Relaxed structures from a DFT study of these cases:
- bis(tert-butylimido)bis(dimethylamido)molybdenum adsorbed on a full inhibitor layer of pyridine (bound by pyridine → C5H4N* + ½ H2; 4.7 per nm²) on bare W(110)
- the reaction [C5H4N]* + Mo(NtBu)2(NMe2)2 → NMe2* + [C5H4N]Mo(NtBu)2(NMe2)* (Mo(NtBu)2(NMe2)2 = bis(tert-butylimido)bis(dimethylamido)molybdenum) at a full inhibitor layer of pyridine (bound by pyridine → C5H4N* + ½ H2; 4.7 per nm²) on bare W(110)
- the reaction Mo(NtBu)2(NMe2)2 → Mo(NtBu)(NMe2)2* + NtBu* (Mo(NtBu)2(NMe2)2 = bis(tert-butylimido)bis(dimethylamido)molybdenum) at a full inhibitor layer of pyridine (bound by pyridine → C5H4N* + ½ H2; 4.7 per nm²) on bare W(110)
- the reaction Mo(NtBu)2(NMe2)2 → Mo(NtBu)2(NMe2)* + NMe2* (Mo(NtBu)2(NMe2)2 = bis(tert-butylimido)bis(dimethylamido)molybdenum) at a full inhibitor layer of pyridine (bound by pyridine → C5H4N* + ½ H2; 4.7 per nm²) on bare W(110)
- bis(tert-butylimido)bis(dimethylamido)molybdenum adsorbed on a full inhibitor layer of pyridine (bound by pyridine → C5H4N* + ½ H2; 4.7 per nm²), less one molecule per cell, on bare W(110)
- the reaction [C5H4N]* + Mo(NtBu)2(NMe2)2 → NMe2* + [C5H4N]Mo(NtBu)2(NMe2)* (Mo(NtBu)2(NMe2)2 = bis(tert-butylimido)bis(dimethylamido)molybdenum) at a full inhibitor layer of pyridine (bound by pyridine → C5H4N* + ½ H2; 4.7 per nm²), less one molecule per cell, on bare W(110)
- the reaction Mo(NtBu)2(NMe2)2 → Mo(NtBu)2(NMe2)* + NMe2* (Mo(NtBu)2(NMe2)2 = bis(tert-butylimido)bis(dimethylamido)molybdenum) at a full inhibitor layer of pyridine (bound by pyridine → C5H4N* + ½ H2; 4.7 per nm²), less one molecule per cell, on bare W(110)
- the reaction Mo(NtBu)2(NMe2)2 → Mo(NtBu)(NMe2)2* + NtBu* (Mo(NtBu)2(NMe2)2 = bis(tert-butylimido)bis(dimethylamido)molybdenum) at a full inhibitor layer of pyridine (bound by pyridine → C5H4N* + ½ H2; 4.7 per nm²), less one molecule per cell, on bare W(110)

They can include metastable forms and reference structures, such as a clean host or a free molecule. Learned potentials proposed many of the starting structures, and made any amorphous part.

A slab (C42H54MoN10W84), relaxed in r2SCAN+rVV10 with the first 42 atoms held:
191
Lattice="12.9382 0 0 -5.9863 11.47 0 0 0 32.5" pbc="T T F"
W 3.862 0.273 6
W 11.586 0.819 6
W 6.373 1.365 6
W 1.159 1.912 6
W 8.883 2.458 6
W 3.669 3.004 6
W -1.545 3.55 6
W 6.179 4.096 6
W 0.965 4.643 6
W 8.69 5.189 6
W 3.476 5.735 6
W -1.738 6.281 6
W 5.986 6.827 6
W 0.772 7.374 6
W 8.497 7.92 6
W 3.283 8.466 6
W -1.931 9.012 6
W 5.793 9.558 6
W 0.579 10.104 6
W -4.635 10.651 6
W 3.09 11.197 6
W 0 0 8.235
W 7.724 0.546 8.235
W 2.51 1.092 8.235
W 10.235 1.639 8.235
W 5.021 2.185 8.235
W -0.193 2.731 8.235
W 7.531 3.277 8.235
W 2.317 3.823 8.235
W 10.042 4.37 8.235
W 4.828 4.916 8.235
W -0.386 5.462 8.235
W 7.338 6.008 8.235
W 2.124 6.554 8.235
W -3.09 7.101 8.235
W 4.635 7.647 8.235
W -0.579 8.193 8.235
W 7.145 8.739 8.235
W 1.931 9.285 8.235
W -3.283 9.832 8.235
W 4.441 10.378 8.235
W -0.772 10.924 8.235
W 6.201 4.066 10.424
W -4.628 10.632 10.441
W 3.862 0.276 10.474
W 11.583 0.808 10.493
W 6.374 1.352 10.471
W 1.156 1.917 10.503
W 8.873 2.451 10.457
W 3.663 3.03 10.458
W -1.551 3.537 10.477
W 0.976 4.618 10.494
W 8.691 5.195 10.47
W 3.474 5.742 10.478
W -1.744 6.279 10.466
W 5.997 6.826 10.481
W 0.761 7.38 10.453
W 8.503 7.943 10.459
W 3.293 8.47 10.477
W -1.914 9.012 10.471
W 5.806 9.545 10.472
W 0.574 10.111 10.473
W 3.111 11.179 10.465
W 2.485 1.089 12.566
W 5.017 2.209 12.608
W 7.526 3.293 12.633
W 4.845 4.873 12.624
W -0.379 5.465 12.601
W 7.326 5.992 12.576
W -0.59 8.212 12.645
W 7.799 0.525 12.681
W 10.257 1.682 12.661
W 10.018 4.38 12.662
W 2.144 6.579 12.693
W -3.116 7.122 12.657
W 4.694 7.655 12.733
W 7.142 8.709 12.737
W 1.846 9.254 12.652
W -3.257 9.872 12.703
W 4.422 10.357 12.724
W -0.838 10.929 12.698
W 6.897 11.452 12.677
W -0.147 2.69 12.806
W 2.256 3.938 12.847
C 6.749 1.655 14.172
C -1.351 6.574 14.202
N -2.572 5.791 14.323
C 4.095 5.904 14.268
N 5.509 0.929 14.356
N 1.133 3.144 14.5
N 2.728 5.629 14.522
C 2.16 10.321 14.501
C 12.297 0.816 14.575
N 11.173 1.647 14.597
H 2.21 1.273 14.663
C -3.84 9.33 14.685
N 3.521 10.482 14.697
N 7.781 8.956 14.822
C 4.767 6.931 15.007
H 8.106 3.071 15.073
H 0.005 4.818 15.103
H 5.835 6.814 15.146
C 2.079 2.262 15.175
C 7.163 2.547 15.216
H 3.047 2.749 15.31
H 0.027 7.822 15.317
C -0.891 7.242 15.387
C 0.379 3.883 15.515
H 0.249 10.271 15.453
C 4.878 1.051 15.58
H 8.823 5.122 15.551
C 9.738 5.708 15.554
C 1.31 10.413 15.618
H 4.005 0.422 15.704
H 9.84 2.794 15.691
H -2.043 9.791 15.748
C -0.062 0.504 15.836
C 10.674 2.113 15.776
H -0.476 3.307 15.845
C 2.234 6.051 15.85
H -5.164 11.353 15.841
H 1.155 6.04 15.866
C -3.09 9.543 15.856
C 3.995 10.648 15.936
C 4.02 7.701 15.953
C 7.231 8.835 16.036
H 5.068 10.667 16.028
H 6.191 8.565 16.059
H 1.721 1.973 16.165
C 2.761 7.343 16.287
C 6.463 2.684 16.378
H 0.991 4.086 16.394
H 4.456 8.572 16.412
C 5.307 1.889 16.565
C -1.529 7.096 16.584
C -2.703 6.296 16.673
H 2.143 7.969 16.918
C 1.798 10.679 16.884
C 12.311 0.909 17.025
C 11.182 1.742 16.994
C 3.176 10.778 17.043
C -3.664 9.441 17.111
H 6.804 3.36 17.15
C 7.935 9.074 17.205
H 4.731 1.964 17.474
H -1.145 7.594 17.464
H 9.709 6.181 17.612
H 1.125 10.791 17.726
H 2.071 0.996 17.806
H 10.715 2.109 17.899
Mo 2.868 5.3 17.912
H -0.206 0.583 17.969
H -3.076 9.633 18.003
H 3.629 10.949 18.013
H 7.433 8.989 18.161
N 2.826 3.563 18.287
H 5.944 7.444 18.372
N 4.682 5.778 18.54
H 0.297 2.848 18.639
H 4.234 7.835 18.618
H 0.471 8.502 18.601
H 3.596 0.893 18.69
C 2.54 1.155 18.776
H 5.422 3.841 18.817
H 6.66 5.118 18.757
N 1.698 6.155 18.891
C 5.025 7.141 18.892
C 5.649 4.863 19.108
H -0.928 6.326 19.142
C 2.357 2.598 19.269
H 2.015 8.734 19.422
H 2.085 0.462 19.489
C 0.997 8.36 19.547
C 0.878 2.863 19.562
C 1.017 6.875 19.935
H 0.772 3.849 20.008
H 5.208 7.232 19.973
C -0.421 6.367 20.105
H 5.665 4.919 20.208
H 0.477 2.115 20.251
H 0.496 8.951 20.317
H 4.223 2.546 20.387
H -0.437 5.367 20.537
C 3.17 2.773 20.56
H -0.976 7.032 20.772
H 3.094 3.802 20.916
H 2.816 7.049 21.134
C 1.789 6.699 21.249
H 2.796 2.1 21.336
H 1.811 5.647 21.536
H 1.309 7.267 22.05

A slab (C42H54MoN10W84), relaxed in r2SCAN+rVV10 with the first 42 atoms held:
191
Lattice="12.9382 0 0 -5.9863 11.47 0 0 0 32.5" pbc="T T F"
W 3.862 0.273 6
W 11.586 0.819 6
W 6.373 1.365 6
W 1.159 1.912 6
W 8.883 2.458 6
W 3.669 3.004 6
W -1.545 3.55 6
W 6.179 4.096 6
W 0.965 4.643 6
W 8.69 5.189 6
W 3.476 5.735 6
W -1.738 6.281 6
W 5.986 6.827 6
W 0.772 7.374 6
W 8.497 7.92 6
W 3.283 8.466 6
W -1.931 9.012 6
W 5.793 9.558 6
W 0.579 10.104 6
W -4.635 10.651 6
W 3.09 11.197 6
W 0 0 8.235
W 7.724 0.546 8.235
W 2.51 1.092 8.235
W 10.235 1.639 8.235
W 5.021 2.185 8.235
W -0.193 2.731 8.235
W 7.531 3.277 8.235
W 2.317 3.823 8.235
W 10.042 4.37 8.235
W 4.828 4.916 8.235
W -0.386 5.462 8.235
W 7.338 6.008 8.235
W 2.124 6.554 8.235
W -3.09 7.101 8.235
W 4.635 7.647 8.235
W -0.579 8.193 8.235
W 7.145 8.739 8.235
W 1.931 9.285 8.235
W -3.283 9.832 8.235
W 4.441 10.378 8.235
W -0.772 10.924 8.235
W 6.209 4.061 10.417
W -4.627 10.633 10.443
W 3.863 0.272 10.472
W 11.588 0.814 10.503
W 6.373 1.352 10.471
W 1.155 1.92 10.503
W 8.877 2.451 10.459
W 3.659 3.024 10.46
W -1.549 3.54 10.483
W 0.978 4.624 10.5
W 8.69 5.196 10.469
W 3.48 5.728 10.466
W -1.746 6.279 10.464
W 5.995 6.827 10.474
W 0.758 7.386 10.458
W 8.501 7.943 10.457
W 3.29 8.463 10.49
W -1.916 9.012 10.476
W 5.803 9.549 10.463
W 0.577 10.111 10.478
W 3.106 11.177 10.468
W 2.486 1.087 12.56
W 5.032 2.201 12.61
W 7.527 3.283 12.635
W 4.877 4.862 12.585
W -0.41 5.468 12.616
W 7.325 5.983 12.574
W -0.605 8.223 12.638
W 7.799 0.545 12.689
W 10.249 1.683 12.665
W 10 4.376 12.66
W 2.099 6.617 12.705
W -3.121 7.127 12.661
W 4.673 7.654 12.703
W 7.124 8.704 12.714
W 1.849 9.296 12.682
W -3.262 9.867 12.718
W 4.432 10.364 12.699
W -0.84 10.92 12.692
W 6.901 11.454 12.679
W 2.244 3.933 12.842
W -0.142 2.717 12.863
C 6.732 1.661 14.219
C 4.134 5.867 14.225
C -1.394 6.533 14.238
N 5.5 0.902 14.347
N -2.637 5.783 14.326
N 2.762 5.472 14.382
N 11.311 1.81 14.531
C 2.228 10.394 14.507
C 12.346 0.867 14.55
H 2.282 1.153 14.576
N 1.246 3.086 14.551
C -3.894 9.316 14.701
N 3.601 10.475 14.677
N 7.717 8.964 14.791
C 1.95 6.424 15.022
C 2.202 2.139 15.118
C 4.706 6.808 15.122
H 3.183 2.6 15.244
H 0.943 6.105 15.194
H 5.783 6.795 15.218
H 8.108 2.926 15.296
C 7.169 2.391 15.377
H -0.031 4.558 15.363
C -0.988 7.212 15.44
H -0.112 7.851 15.39
H 8.707 5.134 15.496
C 9.641 5.687 15.54
H 0.346 10.378 15.514
H 4.01 0.224 15.625
C 4.883 0.861 15.583
H 10.082 3.128 15.559
C 1.414 10.487 15.646
C 10.823 2.352 15.692
C 0.724 3.845 15.693
C -0.068 0.538 15.838
H 6.069 8.576 15.946
C -3.188 9.478 15.907
H -2.13 9.697 15.853
C 4.118 10.582 15.905
H -5.222 11.321 15.882
C 2.505 7.319 16.031
C 3.911 7.534 16.026
C 7.116 8.818 15.977
H 5.191 10.544 15.968
H 1.881 1.772 16.098
H 1.519 4.35 16.247
H 1.861 8.143 16.322
H 0.238 3.154 16.376
C 6.514 2.329 16.571
C -1.621 7.016 16.631
H 4.327 8.354 16.594
C 5.347 1.525 16.673
C -2.8 6.218 16.686
C 11.232 1.928 16.921
C 1.949 10.705 16.902
C 12.295 0.998 16.996
C 3.335 10.738 17.031
H 5.342 5.049 17.129
C -3.81 9.343 17.139
C 7.778 9.001 17.179
H 6.906 2.843 17.44
H -1.246 7.492 17.529
H 4.831 1.404 17.616
H 9.595 6.085 17.613
H 10.774 2.342 17.81
H 6.832 5.737 17.785
H 1.299 10.83 17.759
H 1.53 2.476 17.91
H -0.277 0.658 17.959
C 5.809 5.417 18.045
H 3.818 10.858 17.993
Mo 3.131 6.609 18.122
H 7.234 8.88 18.108
H -3.246 9.486 18.056
H 3.219 2.489 18.432
N 2.496 5.009 18.5
N 5.063 6.511 18.62
H -0.046 4.226 18.713
H 5.886 4.569 18.747
C 2.188 2.605 18.766
H 0.21 9.171 18.892
N 2.499 7.855 19.184
C 1.996 3.99 19.389
H 1.959 1.824 19.496
H 2.27 10.511 19.629
C 0.506 4.23 19.655
H -0.128 7.616 19.664
H 6.696 7.173 19.755
C 0.294 8.61 19.824
C 5.625 6.95 19.874
H 0.354 5.198 20.134
H 5.118 7.848 20.223
C 1.762 8.489 20.249
H 0.098 3.45 20.305
H 3.855 3.834 20.485
C 2.356 9.88 20.511
H -0.288 9.12 20.596
C 2.805 4.049 20.693
H 5.547 6.179 20.66
H 3.412 9.796 20.773
H 2.743 5.039 21.141
H 1.831 10.365 21.337
H 2.432 3.311 21.409
H 1.393 6.685 21.392
C 1.86 7.659 21.532
H 2.906 7.506 21.807
H 1.355 8.17 22.354

A slab (C30H24N6W84), relaxed in r2SCAN+rVV10 with the first 42 atoms held:
144
Lattice="12.9382 0 0 -5.9863 11.47 0 0 0 25" pbc="T T F"
W 3.862 0.273 6
W 11.586 0.819 6
W 6.373 1.365 6
W 1.159 1.912 6
W 8.883 2.458 6
W 3.669 3.004 6
W -1.545 3.55 6
W 6.179 4.096 6
W 0.965 4.643 6
W 8.69 5.189 6
W 3.476 5.735 6
W -1.738 6.281 6
W 5.986 6.827 6
W 0.772 7.374 6
W 8.497 7.92 6
W 3.283 8.466 6
W -1.931 9.012 6
W 5.793 9.558 6
W 0.579 10.104 6
W -4.635 10.651 6
W 3.09 11.197 6
W 0 0 8.235
W 7.724 0.546 8.235
W 2.51 1.092 8.235
W 10.235 1.639 8.235
W 5.021 2.185 8.235
W -0.193 2.731 8.235
W 7.531 3.277 8.235
W 2.317 3.823 8.235
W 10.042 4.37 8.235
W 4.828 4.916 8.235
W -0.386 5.462 8.235
W 7.338 6.008 8.235
W 2.124 6.554 8.235
W -3.09 7.101 8.235
W 4.635 7.647 8.235
W -0.579 8.193 8.235
W 7.145 8.739 8.235
W 1.931 9.285 8.235
W -3.283 9.832 8.235
W 4.441 10.378 8.235
W -0.772 10.924 8.235
W 6.199 4.068 10.444
W 0.984 4.628 10.448
W 5.807 9.544 10.448
W 3.858 0.276 10.484
W 11.58 0.808 10.494
W 6.374 1.353 10.483
W 1.161 1.902 10.476
W 8.875 2.446 10.475
W 3.676 3.025 10.453
W -1.542 3.548 10.488
W 8.689 5.194 10.477
W 3.472 5.735 10.467
W -1.742 6.282 10.471
W 5.99 6.824 10.485
W 0.766 7.385 10.467
W 8.503 7.94 10.465
W 3.294 8.466 10.484
W -1.908 9.012 10.473
W 0.581 10.111 10.492
W -4.631 10.626 10.453
W 3.106 11.183 10.464
W 2.492 1.115 12.584
W 5.014 2.214 12.633
W -0.375 5.465 12.632
W 7.298 6.002 12.602
W 7.815 0.538 12.712
W 10.255 1.677 12.692
W -0.174 2.808 12.68
W 7.519 3.29 12.663
W 2.292 3.821 12.674
W 9.965 4.389 12.667
W 4.881 4.904 12.661
W 2.134 6.584 12.652
W -3.098 7.125 12.654
W 4.628 7.666 12.659
W -0.585 8.213 12.665
W 7.099 8.707 12.712
W 1.875 9.273 12.702
W -3.257 9.862 12.721
W 4.441 10.37 12.681
W -0.845 10.917 12.708
W 6.916 11.462 12.651
N 5.47 0.896 14.344
C 6.734 1.597 14.256
N 2.602 5.221 14.347
N -2.67 5.79 14.34
C 3.866 5.914 14.256
C -1.363 6.411 14.272
C -0.259 1.183 14.422
N 11.521 1.991 14.44
C 2.331 10.361 14.537
C -3.954 9.458 14.709
N 3.688 10.65 14.669
N 7.642 9.158 14.758
H 3.71 0.614 15.418
C 4.657 1.141 15.44
C 7.142 2.359 15.407
H 8.151 2.758 15.409
C 4.3 6.622 15.427
H 5.291 7.061 15.397
H 0.086 7.525 15.438
H 10.358 3.383 15.466
H 0.996 4.638 15.534
C 1.905 5.23 15.538
H 8.581 5.343 15.478
C 9.547 5.837 15.523
C -0.906 7.084 15.459
H 1.429 0.55 15.596
C 0.538 1.168 15.607
C 11.229 2.747 15.557
H 0.479 10.187 15.598
C 1.538 10.4 15.702
H 5.909 8.922 15.843
C 6.971 9.12 15.917
C -3.285 9.635 15.935
H -2.216 9.814 15.915
C 4.214 10.97 15.868
H 5.273 11.192 15.885
C 5.042 1.921 16.491
C 6.326 2.519 16.494
C 2.337 5.917 16.631
C -2.904 6.423 16.648
C 3.559 6.64 16.576
C -1.635 7.067 16.615
C 0.17 1.844 16.741
C -0.981 2.667 16.706
C 2.081 10.709 16.934
C 3.445 11.009 17.011
C 7.592 9.345 17.131
C -3.972 9.594 17.136
H 4.358 2.056 17.319
H 6.661 3.089 17.352
H 1.746 5.882 17.538
H 9.432 6.42 17.547
H 3.924 7.16 17.454
H -1.242 7.532 17.513
H 0.768 1.774 17.642
H -1.285 3.256 17.562
H 1.457 10.742 17.82
H 3.914 11.278 17.95
H 7.011 9.322 18.044
H -3.447 9.754 18.072

A slab (C42H54MoN10W84), relaxed in r2SCAN+rVV10 with the first 42 atoms held:
191
Lattice="12.9382 0 0 -5.9863 11.47 0 0 0 32.5" pbc="T T F"
W 3.862 0.273 6
W 11.586 0.819 6
W 6.373 1.365 6
W 1.159 1.912 6
W 8.883 2.458 6
W 3.669 3.004 6
W -1.545 3.55 6
W 6.179 4.096 6
W 0.965 4.643 6
W 8.69 5.189 6
W 3.476 5.735 6
W -1.738 6.281 6
W 5.986 6.827 6
W 0.772 7.374 6
W 8.497 7.92 6
W 3.283 8.466 6
W -1.931 9.012 6
W 5.793 9.558 6
W 0.579 10.104 6
W -4.635 10.651 6
W 3.09 11.197 6
W 0 0 8.235
W 7.724 0.546 8.235
W 2.51 1.092 8.235
W 10.235 1.639 8.235
W 5.021 2.185 8.235
W -0.193 2.731 8.235
W 7.531 3.277 8.235
W 2.317 3.823 8.235
W 10.042 4.37 8.235
W 4.828 4.916 8.235
W -0.386 5.462 8.235
W 7.338 6.008 8.235
W 2.124 6.554 8.235
W -3.09 7.101 8.235
W 4.635 7.647 8.235
W -0.579 8.193 8.235
W 7.145 8.739 8.235
W 1.931 9.285 8.235
W -3.283 9.832 8.235
W 4.441 10.378 8.235
W -0.772 10.924 8.235
W 8.878 2.444 10.448
W -1.726 6.266 10.433
W 0.761 7.392 10.438
W 3.879 0.283 10.482
W 11.569 0.795 10.487
W 6.377 1.396 10.481
W 1.173 1.898 10.459
W 3.667 2.996 10.511
W -1.55 3.537 10.452
W 6.167 4.094 10.457
W 0.982 4.635 10.453
W 8.694 5.208 10.498
W 3.459 5.722 10.461
W 5.976 6.814 10.516
W 8.474 7.901 10.483
W 3.298 8.476 10.493
W -1.948 8.998 10.475
W 5.803 9.559 10.461
W 0.602 10.13 10.486
W -4.618 10.654 10.486
W 3.103 11.199 10.495
W -0.192 2.76 12.552
W 7.64 3.341 12.618
W 2.225 3.817 12.649
W 10.103 4.37 12.629
W -0.396 5.477 12.577
W 2.133 6.563 12.609
W 4.613 7.637 12.605
W -0.578 8.191 12.623
W -3.308 9.849 12.627
W -0.833 10.861 12.579
W 6.943 11.469 12.645
W 10.274 1.666 12.712
W -3.062 7.111 12.684
W 7.152 8.68 12.66
W 1.895 9.239 12.664
W 7.681 0.581 12.767
W 2.453 1.127 12.839
W 5.019 2.146 12.784
W 4.899 4.873 12.764
W 4.455 10.359 12.76
W 7.269 5.998 12.871
C 3.636 5.946 14.206
C -1.277 6.847 14.205
C 6.935 1.983 14.269
N 2.418 5.183 14.313
N -2.11 5.676 14.277
C -4.032 8.194 14.26
C 1.877 10.715 14.43
C 5.613 11.343 14.439
N 7.717 7.413 14.516
N 3.118 10.089 14.519
N 10.947 1.093 14.663
C 5.085 3.5 14.694
N 2.161 1.305 14.808
C 7.872 2.973 14.766
C 6.03 4.648 14.799
N 5.584 2.128 14.894
C 7.446 4.331 14.875
H 0.45 2.547 14.98
H 8.819 2.647 15.166
H -2.58 9.505 15.153
H 3.833 0.132 15.307
H 4.164 3.645 15.252
H 4.914 7.287 15.297
C -3.508 8.97 15.34
H 6.767 9.789 15.332
H 0.645 4.858 15.364
H 8.089 5.033 15.401
C 1.601 5.365 15.418
C 3.997 6.714 15.358
C -0.833 7.428 15.44
H -0.187 8.301 15.375
H 9.947 4.274 15.537
C -2.386 5.166 15.541
H 5.669 5.365 15.524
C 6.274 10.73 15.519
H 0.033 11.108 15.473
C 1.298 2.184 15.571
C 1.044 10.722 15.583
H 4.517 9.18 15.747
C 3.539 9.629 15.736
C 3.016 0.673 15.776
C 7.275 7.354 15.823
C 10.928 1.601 15.913
H 1.864 3.059 15.919
H 10.438 2.552 16.033
H 6.501 6.64 16.035
H 2.437 -0.001 16.417
H 3.422 1.45 16.44
H 0.913 1.67 16.456
C 1.994 6.074 16.508
C 3.24 6.746 16.491
C -4.053 8.952 16.596
C -1.947 5.729 16.693
C -1.16 6.907 16.651
C 7.804 8.081 16.846
C 1.526 10.351 16.806
C 6.272 11.276 16.794
C 2.828 9.819 16.882
C 11.553 0.996 16.985
Mo 5.659 1.962 17.188
H 3.549 7.337 17.341
H 1.328 6.147 17.357
H -3.614 9.519 17.403
H -2.201 5.265 17.635
H -0.796 7.357 17.565
H -1.52 9.657 17.639
H 6.797 10.789 17.608
H 9.797 3.179 17.695
H 0.932 10.489 17.695
N 7.239 2.379 17.816
H 7.401 7.948 17.843
H 3.265 9.538 17.832
N 4.689 3.5 17.91
H 6.372 4.759 17.921
H 4.808 5.586 17.851
H 11.511 1.479 17.953
N 4.971 0.655 18.14
H 9.253 0.695 18.159
H 2.828 2.551 18.168
H 2.789 4.315 18.222
C 5.347 4.739 18.284
H 8.78 4.432 18.412
H -3.566 11.419 18.446
C 3.369 3.431 18.505
C 9.247 3.461 18.59
C -1.297 9.769 18.7
C 8.179 2.417 18.916
H -0.267 9.451 18.864
C 8.811 1.036 19.093
C -1.505 11.221 19.159
H -1.948 9.098 19.266
C 2.98 0.015 19.378
H 8.055 0.312 19.398
H 9.954 3.558 19.418
H 5.343 4.864 19.378
H 3.44 3.406 19.605
H 2.828 1.008 19.8
H 9.588 1.073 19.862
H -3.406 10.749 20.079
C 7.473 2.836 20.212
H 7.137 3.87 20.153
H 6.612 2.199 20.4
H 0.282 11.302 20.395
C -0.795 11.429 20.499
H 4.989 0.957 20.891
H 8.166 2.748 21.052
H -1.158 10.697 21.225

A slab (C42H54MoN10W84), relaxed in r2SCAN+rVV10 with the first 42 atoms held:
191
Lattice="12.9382 0 0 -5.9863 11.47 0 0 0 32.5" pbc="T T F"
W 3.862 0.273 6
W 11.586 0.819 6
W 6.373 1.365 6
W 1.159 1.912 6
W 8.883 2.458 6
W 3.669 3.004 6
W -1.545 3.55 6
W 6.179 4.096 6
W 0.965 4.643 6
W 8.69 5.189 6
W 3.476 5.735 6
W -1.738 6.281 6
W 5.986 6.827 6
W 0.772 7.374 6
W 8.497 7.92 6
W 3.283 8.466 6
W -1.931 9.012 6
W 5.793 9.558 6
W 0.579 10.104 6
W -4.635 10.651 6
W 3.09 11.197 6
W 0 0 8.235
W 7.724 0.546 8.235
W 2.51 1.092 8.235
W 10.235 1.639 8.235
W 5.021 2.185 8.235
W -0.193 2.731 8.235
W 7.531 3.277 8.235
W 2.317 3.823 8.235
W 10.042 4.37 8.235
W 4.828 4.916 8.235
W -0.386 5.462 8.235
W 7.338 6.008 8.235
W 2.124 6.554 8.235
W -3.09 7.101 8.235
W 4.635 7.647 8.235
W -0.579 8.193 8.235
W 7.145 8.739 8.235
W 1.931 9.285 8.235
W -3.283 9.832 8.235
W 4.441 10.378 8.235
W -0.772 10.924 8.235
W -1.737 6.261 10.431
W 0.756 7.387 10.426
W 5.804 9.562 10.445
W -4.591 10.643 10.449
W 3.885 0.292 10.483
W 11.577 0.8 10.475
W 6.389 1.389 10.514
W 1.168 1.886 10.48
W 8.885 2.437 10.466
W 3.666 2.993 10.522
W -1.546 3.539 10.469
W 6.161 4.092 10.461
W 0.976 4.61 10.455
W 8.692 5.211 10.504
W 3.458 5.727 10.46
W 5.974 6.818 10.511
W 8.475 7.905 10.48
W 3.3 8.473 10.472
W -1.941 8.994 10.477
W 0.591 10.127 10.467
W 3.098 11.188 10.482
W 10.267 1.637 12.648
W -0.225 2.776 12.645
W 7.638 3.343 12.62
W -0.389 5.455 12.564
W 2.112 6.592 12.573
W 4.598 7.659 12.594
W -0.587 8.207 12.612
W 1.846 9.309 12.646
W -3.309 9.856 12.636
W -0.809 10.873 12.582
W 6.934 11.426 12.629
W 2.208 3.813 12.66
W 10.079 4.404 12.667
W -3.058 7.11 12.69
W 7.145 8.735 12.663
W 4.453 10.371 12.714
W 7.722 0.565 12.824
W 5.048 2.139 12.823
W 4.881 4.885 12.763
W 7.249 6.025 12.829
W 2.51 1.108 12.861
C 3.604 6.017 14.167
C -1.212 6.687 14.158
C 7.045 2.008 14.336
N 2.427 5.209 14.321
C -4.047 8.228 14.251
N 11.576 1.83 14.445
N -2.324 5.774 14.365
N 7.656 7.492 14.444
C 12.286 0.623 14.496
C 2.225 10.327 14.51
N 3.606 10.168 14.645
C 5.101 3.487 14.71
C 7.92 3.093 14.768
C 7.394 4.433 14.809
C 5.966 4.683 14.799
N 2.512 1.302 14.85
N 5.671 2.137 14.924
H 1.049 2.781 15.097
H 4.687 7.671 15.068
H 0.238 7.975 15.116
H 8.884 2.865 15.207
H 4.166 3.588 15.246
C 3.862 6.973 15.207
H 7.981 5.198 15.299
C -0.643 7.359 15.29
H -2.528 9.347 15.268
H -1.956 11.373 15.27
H 10.95 3.53 15.448
C -3.508 8.903 15.392
H 0.77 4.733 15.497
C 1.665 5.343 15.469
H 5.604 5.398 15.526
C 11.377 2.552 15.592
H 0.409 10.746 15.574
C 1.861 2.313 15.652
C -2.698 5.576 15.686
C 7.085 7.522 15.703
C 1.481 10.596 15.673
C 12.623 0.115 15.779
C 3.251 0.481 15.766
H 6.201 6.926 15.83
H 7.183 10.651 15.819
H 2.568 3.098 15.946
H 9.51 4.804 15.854
H 5.199 9.735 15.885
C 4.161 10.034 15.862
C 3.114 7.043 16.348
H -3.414 11.274 16.299
H 3.703 1.107 16.541
C 2.009 6.17 16.491
H 1.47 1.884 16.578
C -1.095 7.148 16.554
C -4.121 8.906 16.614
C -2.139 6.217 16.745
C 11.712 2.077 16.826
C 7.606 8.19 16.766
C 12.318 0.802 16.924
C 2.101 10.661 16.912
C 3.453 10.326 17.009
H 3.328 7.787 17.103
Mo 5.751 2.123 17.187
H 1.384 6.2 17.374
H -0.604 7.604 17.399
H -1.554 9.875 17.4
H -3.665 9.391 17.468
H -1.399 2.689 17.701
H 9.692 3.848 17.701
H 4.421 5.606 17.73
H -2.488 5.979 17.74
H 7.098 8.129 17.721
N 7.28 2.732 17.785
H 6.084 5.003 17.808
H 1.539 10.944 17.79
H 12.597 0.404 17.896
N 4.59 3.525 17.917
H 3.959 10.29 17.967
H 9.514 1.348 18.148
H 0.015 9.564 18.132
N 5.278 0.744 18.152
C 5.077 4.864 18.198
H 2.913 2.33 18.341
H 2.602 4.067 18.286
C -1.018 9.833 18.347
H 8.513 4.966 18.402
C 3.326 3.301 18.59
C 9.103 4.066 18.59
H 2.776 0.014 18.665
C 8.189 2.884 18.903
H -1.463 9.048 18.963
C 9.028 1.618 19.083
C -1.093 11.176 19.075
H 5.078 5.054 19.282
H 8.398 0.788 19.402
H 9.786 4.258 19.422
C -2.541 11.424 19.525
H 3.452 3.368 19.682
H 9.793 1.785 19.847
H 0.852 10.978 20.027
H 3.371 0.881 20.093
H 6.895 4.137 20.119
C 7.402 3.175 20.186
H -2.87 10.6 20.163
C -0.189 11.136 20.31
H 6.657 2.4 20.355
H 5.725 0.594 20.877
H 8.084 3.203 21.04
H -0.492 10.313 20.961
